Relaxed structures from a DFT study of the recoil ejection of Br from the surface of Si(111), with one H on each top Si atom, then modified (H replaced by Br: 2.6 per nm²)

They can include metastable forms, forms that only their symmetry keeps from distorting, and reference structures, such as a clean host or a free molecule. Many lattices were held, and may come from another functional. Learned potentials proposed many of the starting structures, and made any amorphous part.

A slab (3 Br, 15 H and 54 Si atoms), relaxed in r2SCAN with the first 27 atoms held:
72
Lattice="11.531 0 0 -5.7655 9.9861 0 0 0 24.7" pbc="T T F"
H 1.922 1.11 2
H 5.765 1.11 2
H 9.609 1.11 2
H 0 4.438 2
H 3.844 4.438 2
H 7.687 4.438 2
H -1.922 7.767 2
H 1.922 7.767 2
H 5.766 7.767 2
Si 1.922 1.11 3.496
Si 5.765 1.11 3.496
Si 9.609 1.11 3.496
Si 0 4.438 3.496
Si 3.844 4.438 3.496
Si 7.687 4.438 3.496
Si -1.922 7.767 3.496
Si 1.922 7.767 3.496
Si 5.766 7.767 3.496
Si 0 0 4.28
Si 3.844 0 4.28
Si 7.687 0 4.28
Si -1.922 3.329 4.28
Si 1.922 3.329 4.28
Si 5.766 3.329 4.28
Si -3.844 6.657 4.28
Si 0 6.657 4.28
Si 3.844 6.657 4.28
Si -0.001 0 6.628
Si 3.844 0.002 6.628
Si 7.685 0.002 6.629
Si -1.922 3.331 6.628
Si 1.92 3.331 6.628
Si 5.765 3.329 6.629
Si -3.846 6.659 6.629
Si -0.001 6.658 6.629
Si 3.844 6.659 6.629
Si -0.001 2.219 7.415
Si 3.842 2.221 7.415
Si 7.688 2.221 7.415
Si -1.924 5.55 7.414
Si 1.923 5.55 7.414
Si 5.765 5.548 7.415
Si -3.843 8.878 7.415
Si -0.001 8.876 7.414
Si 3.842 8.878 7.415
Si -0.001 2.207 9.769
Si 3.831 2.228 9.768
Si 7.698 2.228 9.768
Si 5.764 5.536 9.769
Si -1.935 5.556 9.768
Si 1.932 5.556 9.768
Si -3.833 8.885 9.768
Si -0.001 8.865 9.768
Si 3.831 8.885 9.768
Si 5.765 1.111 10.485
Si -0.001 4.44 10.485
Si 5.765 7.769 10.486
Si 1.921 1.111 10.553
Si 9.608 1.111 10.553
Si 3.843 4.44 10.552
Si 7.687 4.44 10.552
Si -1.923 7.769 10.553
Si 1.921 7.769 10.553
H 1.921 1.111 12.043
H 9.608 1.111 12.043
H 3.843 4.44 12.043
H 7.687 4.44 12.043
H -1.923 7.769 12.043
H 1.921 7.769 12.043
Br 5.765 1.112 12.738
Br -0.001 4.441 12.738
Br 5.765 7.77 12.738
